Relaxed crystal structures

Y5Sb4Se (Immm), relaxed in r2SCAN+rVV10:
{"group": "Immm", "cell": {"a": 4.316, "b": 6.107, "c": 21.553}, "sites": [["Y", "2a", 0, 0, 0], ["Y", "4i", 0, 0, 0.2009], ["Y", "4i", 0, 0, 0.4028], ["Sb", "4j", 0.5, 0, 0.0991], ["Sb", "4j", 0.5, 0, 0.3027], ["Se", "2d", 0.5, 0, 0.5]]}

Sc5SeS4 (R-3m), relaxed in r2SCAN+rVV10:
{"group": "R-3m", "cell": {"a": 3.705, "c": 45.465}, "sites": [["Sc", "3a", 0, 0, 0], ["Sc", "6c", 0, 0, 0.2044], ["Sc", "6c", 0, 0, 0.3994], ["Se", "3b", 0, 0, 0.5], ["S", "6c", 0, 0, 0.098], ["S", "6c", 0, 0, 0.3006]]}

Th5As4Se (Immm), relaxed in r2SCAN+rVV10:
{"group": "Immm", "cell": {"a": 4.225, "b": 5.978, "c": 21.158}, "sites": [["Th", "2a", 0, 0, 0], ["Th", "4i", 0, 0, 0.1995], ["Th", "4i", 0, 0, 0.3984], ["As", "4j", 0.5, 0, 0.0997], ["As", "4j", 0.5, 0, 0.2999], ["Se", "2d", 0.5, 0, 0.5]]}

Th5Ge4Se (Immm), relaxed in r2SCAN+rVV10:
{"group": "Immm", "cell": {"a": 4.292, "b": 6.034, "c": 21.408}, "sites": [["Th", "2a", 0, 0, 0], ["Th", "4i", 0, 0, 0.2004], ["Th", "4i", 0, 0, 0.3957], ["Ge", "4j", 0.5, 0, 0.098], ["Ge", "4j", 0.5, 0, 0.3002], ["Se", "2d", 0.5, 0, 0.5]]}

Er5As4Se (Immm), relaxed in r2SCAN+rVV10:
{"group": "Immm", "cell": {"a": 4.04, "b": 5.7, "c": 20.203}, "sites": [["Er", "2a", 0, 0, 0], ["Er", "4i", 0, 0, 0.1997], ["Er", "4i", 0, 0, 0.3953], ["As", "4j", 0.5, 0, 0.0988], ["As", "4j", 0.5, 0, 0.2997], ["Se", "2d", 0.5, 0, 0.5]]}

La5Bi4Se (Immm), relaxed in r2SCAN+rVV10:
{"group": "Immm", "cell": {"a": 4.61, "b": 6.539, "c": 23.037}, "sites": [["La", "2a", 0, 0, 0], ["La", "4i", 0, 0, 0.2013], ["La", "4i", 0, 0, 0.4052], ["Bi", "4j", 0.5, 0, 0.0995], ["Bi", "4j", 0.5, 0, 0.3039], ["Se", "2d", 0.5, 0, 0.5]]}
